Relaxed structures from a DFT study of CHC adsorbed on Si-terminated PtSi(011) (axes b < a < c)

They can include metastable forms and reference structures, such as a clean host or a free molecule. Learned potentials proposed many of the starting structures, and made any amorphous part.

A slab (C2HPt48Si48), relaxed in rev-vdW-DF2 with the first 48 atoms held:
99
Lattice="13.2958 0 0 -5.9615 11.8844 0 0 0 25" pbc="T T F"
Si 6.135 1.099 6
Si 12.101 1.52 6
Si 1.321 4.07 6
Si 7.286 4.491 6
Si -3.494 7.041 6
Si 2.472 7.462 6
Si 4.988 10.012 6
Si -2.342 10.433 6
Pt 3.877 0.831 6.859
Pt 8.06 2.352 6.859
Pt -0.938 3.802 6.859
Pt 3.245 5.323 6.859
Pt 7.544 6.773 6.859
Pt -1.569 8.294 6.859
Pt 2.729 9.744 6.859
Pt 6.912 11.265 6.859
Pt 10.164 0.376 7.21
Pt 1.167 1.826 7.21
Pt 5.35 3.347 7.21
Pt 9.648 4.797 7.21
Pt 0.535 6.318 7.21
Pt 4.834 7.768 7.21
Pt -4.279 9.289 7.21
Pt 0.019 10.739 7.21
Si 7.906 0.108 8.069
Si 10.422 2.658 8.069
Si 3.091 3.079 8.069
Si 5.607 5.629 8.069
Si -1.723 6.051 8.069
Si 0.793 8.601 8.069
Si 6.758 9.022 8.069
Si -4.021 11.572 8.069
Si 4.608 0.151 9.099
Si 7.124 2.701 9.099
Si -0.206 3.122 9.099
Si 2.31 5.672 9.099
Si 8.275 6.093 9.099
Si -2.505 8.643 9.099
Si 3.461 9.065 9.099
Si 5.977 11.615 9.099
Pt 0.567 0.984 9.958
Pt 4.866 2.433 9.958
Pt 9.049 3.955 9.958
Pt 0.051 5.405 9.958
Pt 4.234 6.926 9.958
Pt 8.533 8.376 9.958
Pt -0.58 9.897 9.958
Pt 3.719 11.347 9.958
Pt 6.953 0.473 10.265
Pt 11.174 1.966 10.262
Pt 2.141 3.441 10.26
Pt 6.363 4.94 10.264
Pt -2.686 6.419 10.271
Pt 1.548 7.913 10.265
Pt 5.808 9.385 10.268
Pt -3.267 10.882 10.265
Si 2.846 1.3 11.119
Si 8.943 1.64 11.122
Si -1.976 4.27 11.093
Si 4.132 4.609 11.122
Si 6.516 7.24 11.121
Si -0.692 7.596 11.11
Si 1.7 10.216 11.122
Si 7.8 10.55 11.119
Si -0.423 1.211 12.281
Si 5.539 1.647 12.291
Si 8.063 4.188 12.295
Si 0.736 4.606 12.291
Si 3.239 7.165 12.285
Si 9.222 7.571 12.285
Si -1.57 10.146 12.286
Si 4.393 10.549 12.29
Pt 10.547 0.972 13.035
Pt 5.733 3.957 13.046
Pt 0.9 6.918 13.033
Pt 5.225 8.363 13.046
Pt -3.895 9.883 13.041
Pt 1.548 2.425 13.052
Pt 10.041 5.382 13.101
Pt 0.407 11.348 13.052
Pt 3.579 0.426 13.197
Pt 7.843 1.895 13.206
Pt -1.239 3.395 13.165
Pt 3.031 4.872 13.206
Pt 7.269 6.367 13.198
Pt -1.779 7.862 13.213
Pt 2.433 9.331 13.197
Pt 6.698 10.805 13.201
Si -0.996 5.704 14.101
Si 1.303 0.16 14.161
Si 3.821 2.716 14.167
Si 9.783 3.128 14.152
Si 4.98 6.114 14.156
Si 7.499 8.655 14.167
Si 0.154 9.09 14.153
Si 2.677 11.626 14.171
C -0.653 5.449 15.858
C -0.428 5.267 17.042
H -0.23 5.109 18.083

A slab (C2HPt48Si48), relaxed in rev-vdW-DF2 with the first 48 atoms held:
99
Lattice="13.2958 0 0 -5.9615 11.8844 0 0 0 25" pbc="T T F"
Si 6.135 1.099 6
Si 12.101 1.52 6
Si 1.321 4.07 6
Si 7.286 4.491 6
Si -3.494 7.041 6
Si 2.472 7.462 6
Si 4.988 10.012 6
Si -2.342 10.433 6
Pt 3.877 0.831 6.859
Pt 8.06 2.352 6.859
Pt -0.938 3.802 6.859
Pt 3.245 5.323 6.859
Pt 7.544 6.773 6.859
Pt -1.569 8.294 6.859
Pt 2.729 9.744 6.859
Pt 6.912 11.265 6.859
Pt 10.164 0.376 7.21
Pt 1.167 1.826 7.21
Pt 5.35 3.347 7.21
Pt 9.648 4.797 7.21
Pt 0.535 6.318 7.21
Pt 4.834 7.768 7.21
Pt -4.279 9.289 7.21
Pt 0.019 10.739 7.21
Si 7.906 0.108 8.069
Si 10.422 2.658 8.069
Si 3.091 3.079 8.069
Si 5.607 5.629 8.069
Si -1.723 6.051 8.069
Si 0.793 8.601 8.069
Si 6.758 9.022 8.069
Si -4.021 11.572 8.069
Si 4.608 0.151 9.099
Si 7.124 2.701 9.099
Si -0.206 3.122 9.099
Si 2.31 5.672 9.099
Si 8.275 6.093 9.099
Si -2.505 8.643 9.099
Si 3.461 9.065 9.099
Si 5.977 11.615 9.099
Pt 0.567 0.984 9.958
Pt 4.866 2.433 9.958
Pt 9.049 3.955 9.958
Pt 0.051 5.405 9.958
Pt 4.234 6.926 9.958
Pt 8.533 8.376 9.958
Pt -0.58 9.897 9.958
Pt 3.719 11.347 9.958
Pt 6.338 4.932 10.232
Pt 6.952 0.474 10.265
Pt 11.176 1.966 10.265
Pt 2.135 3.445 10.263
Pt -2.67 6.416 10.259
Pt 1.545 7.904 10.261
Pt 5.81 9.395 10.261
Pt -3.273 10.877 10.286
Si 2.844 1.304 11.128
Si 8.948 1.633 11.122
Si -1.957 4.268 11.115
Si 4.102 4.63 11.138
Si 6.553 7.223 11.09
Si -0.684 7.584 11.124
Si 1.691 10.213 11.115
Si 7.789 10.571 11.128
Si -0.413 1.245 12.287
Si 5.524 1.626 12.285
Si 8.064 4.163 12.265
Si 0.751 4.625 12.302
Si 3.207 7.185 12.282
Si 9.217 7.576 12.282
Si -1.602 10.134 12.294
Si 4.381 10.58 12.268
Pt 5.207 8.381 12.916
Pt 5.697 3.938 12.983
Pt 10.057 5.377 13.018
Pt 0.387 11.339 13.041
Pt 10.549 0.985 13.058
Pt 1.569 2.453 13.055
Pt 0.899 6.933 13.061
Pt -3.942 9.86 13.118
Pt 3.565 0.408 13.207
Pt 7.832 1.895 13.198
Pt -1.217 3.397 13.201
Pt 7.287 6.308 13.169
Pt -1.794 7.849 13.206
Pt 2.416 9.358 13.195
Pt 6.697 10.871 13.229
Pt 3.055 4.928 13.263
Si 3.831 2.727 14.146
Si 9.781 3.139 14.148
Si 7.394 8.705 14.094
Si 1.3 0.211 14.189
Si -0.995 5.689 14.161
Si 5.01 6.258 14.234
Si 0.14 9.099 14.182
Si 2.668 11.635 14.17
C 7.395 7.332 15.303
C 6.537 6.321 15.525
H 6.665 5.486 16.221

A slab (C2HPt48Si48), relaxed in rev-vdW-DF2 with the first 48 atoms held:
99
Lattice="13.2958 0 0 -5.9615 11.8844 0 0 0 25" pbc="T T F"
Si 6.135 1.099 6
Si 12.101 1.52 6
Si 1.321 4.07 6
Si 7.286 4.491 6
Si -3.494 7.041 6
Si 2.472 7.462 6
Si 4.988 10.012 6
Si -2.342 10.433 6
Pt 3.877 0.831 6.859
Pt 8.06 2.352 6.859
Pt -0.938 3.802 6.859
Pt 3.245 5.323 6.859
Pt 7.544 6.773 6.859
Pt -1.569 8.294 6.859
Pt 2.729 9.744 6.859
Pt 6.912 11.265 6.859
Pt 10.164 0.376 7.21
Pt 1.167 1.826 7.21
Pt 5.35 3.347 7.21
Pt 9.648 4.797 7.21
Pt 0.535 6.318 7.21
Pt 4.834 7.768 7.21
Pt -4.279 9.289 7.21
Pt 0.019 10.739 7.21
Si 7.906 0.108 8.069
Si 10.422 2.658 8.069
Si 3.091 3.079 8.069
Si 5.607 5.629 8.069
Si -1.723 6.051 8.069
Si 0.793 8.601 8.069
Si 6.758 9.022 8.069
Si -4.021 11.572 8.069
Si 4.608 0.151 9.099
Si 7.124 2.701 9.099
Si -0.206 3.122 9.099
Si 2.31 5.672 9.099
Si 8.275 6.093 9.099
Si -2.505 8.643 9.099
Si 3.461 9.065 9.099
Si 5.977 11.615 9.099
Pt 0.567 0.984 9.958
Pt 4.866 2.433 9.958
Pt 9.049 3.955 9.958
Pt 0.051 5.405 9.958
Pt 4.234 6.926 9.958
Pt 8.533 8.376 9.958
Pt -0.58 9.897 9.958
Pt 3.719 11.347 9.958
Pt -3.29 10.874 10.232
Pt 6.959 0.474 10.259
Pt 11.174 1.963 10.261
Pt 2.143 3.453 10.26
Pt 6.356 4.935 10.286
Pt -2.677 6.416 10.265
Pt 1.548 7.909 10.265
Pt 5.802 9.388 10.264
Si 2.886 1.281 11.09
Si 8.945 1.642 11.125
Si -1.976 4.272 11.115
Si 4.122 4.628 11.128
Si 6.511 7.247 11.128
Si -0.68 7.575 11.122
Si 1.71 10.211 11.115
Si 7.769 10.572 11.137
Si -0.461 1.243 12.282
Si 5.551 1.634 12.282
Si 8.026 4.193 12.294
Si 0.714 4.637 12.267
Si 3.255 7.188 12.287
Si 9.192 7.569 12.285
Si -1.564 10.105 12.266
Si 4.419 10.568 12.303
Pt 1.54 2.439 12.915
Pt 10.015 5.397 13.041
Pt -3.931 9.881 12.982
Pt 0.429 11.32 13.018
Pt 10.528 0.992 13.061
Pt 5.686 3.918 13.118
Pt 0.92 6.928 13.057
Pt 5.237 8.396 13.055
Pt 3.622 0.365 13.17
Pt 7.835 1.907 13.206
Pt -1.251 3.416 13.195
Pt 3.03 4.93 13.229
Pt 7.231 6.35 13.207
Pt -1.796 7.837 13.197
Pt 2.451 9.339 13.201
Pt 6.723 10.87 13.263
Si 3.727 2.763 14.095
Si 7.499 8.669 14.145
Si 0.153 9.081 14.149
Si 1.344 0.316 14.234
Si 9.769 3.157 14.181
Si -0.999 5.693 14.17
Si 4.967 6.153 14.189
Si 2.672 11.631 14.161
C 3.729 1.39 15.303
C 2.872 0.38 15.527
H -2.961 11.431 16.224

A slab (C2HPt48Si48), relaxed in rev-vdW-DF2 with the first 48 atoms held:
99
Lattice="13.2958 0 0 -5.9615 11.8844 0 0 0 25" pbc="T T F"
Si 6.135 1.099 6
Si 12.101 1.52 6
Si 1.321 4.07 6
Si 7.286 4.491 6
Si -3.494 7.041 6
Si 2.472 7.462 6
Si 4.988 10.012 6
Si -2.342 10.433 6
Pt 3.877 0.831 6.859
Pt 8.06 2.352 6.859
Pt -0.938 3.802 6.859
Pt 3.245 5.323 6.859
Pt 7.544 6.773 6.859
Pt -1.569 8.294 6.859
Pt 2.729 9.744 6.859
Pt 6.912 11.265 6.859
Pt 10.164 0.376 7.21
Pt 1.167 1.826 7.21
Pt 5.35 3.347 7.21
Pt 9.648 4.797 7.21
Pt 0.535 6.318 7.21
Pt 4.834 7.768 7.21
Pt -4.279 9.289 7.21
Pt 0.019 10.739 7.21
Si 7.906 0.108 8.069
Si 10.422 2.658 8.069
Si 3.091 3.079 8.069
Si 5.607 5.629 8.069
Si -1.723 6.051 8.069
Si 0.793 8.601 8.069
Si 6.758 9.022 8.069
Si -4.021 11.572 8.069
Si 4.608 0.151 9.099
Si 7.124 2.701 9.099
Si -0.206 3.122 9.099
Si 2.31 5.672 9.099
Si 8.275 6.093 9.099
Si -2.505 8.643 9.099
Si 3.461 9.065 9.099
Si 5.977 11.615 9.099
Pt 0.567 0.984 9.958
Pt 4.866 2.433 9.958
Pt 9.049 3.955 9.958
Pt 0.051 5.405 9.958
Pt 4.234 6.926 9.958
Pt 8.533 8.376 9.958
Pt -0.58 9.897 9.958
Pt 3.719 11.347 9.958
Pt 11.171 1.959 10.246
Pt -2.689 6.388 10.227
Pt 6.945 0.466 10.271
Pt 2.135 3.445 10.256
Pt 6.364 4.945 10.267
Pt 1.536 7.888 10.301
Pt 5.809 9.389 10.27
Pt -3.268 10.89 10.263
Si 2.842 1.309 11.129
Si 8.939 1.648 11.124
Si -1.948 4.248 11.113
Si 4.13 4.611 11.118
Si 6.506 7.244 11.121
Si -0.734 7.607 11.1
Si 1.728 10.217 11.102
Si 7.799 10.553 11.12
Si -0.401 1.226 12.284
Si 5.522 1.682 12.29
Si 8.036 4.199 12.294
Si 0.734 4.641 12.301
Si 3.235 7.192 12.274
Si 9.192 7.622 12.272
Si -1.598 10.185 12.275
Si 4.416 10.61 12.273
Pt 10.572 1.028 13.039
Pt 5.716 3.982 13.049
Pt 10.016 5.428 12.993
Pt 5.21 8.395 13.04
Pt 1.56 2.446 13.051
Pt 0.928 6.985 13.067
Pt -3.919 9.924 13.054
Pt 0.389 11.385 13.072
Pt 3.576 0.454 13.218
Pt 7.827 1.914 13.204
Pt -1.202 3.384 13.248
Pt 3.03 4.896 13.196
Pt 7.246 6.391 13.203
Pt -1.828 7.913 13.216
Pt 2.501 9.415 13.211
Pt 6.696 10.832 13.202
Si 0.258 9.218 14.066
Si 1.3 0.19 14.196
Si 3.825 2.749 14.187
Si 9.77 3.136 14.189
Si -1.186 5.54 14.178
Si 4.959 6.15 14.17
Si 7.479 8.673 14.166
Si 2.717 11.69 14.179
C -0.341 6.993 14.842
C -0.56 8.235 15.412
H -1.159 8.444 16.302
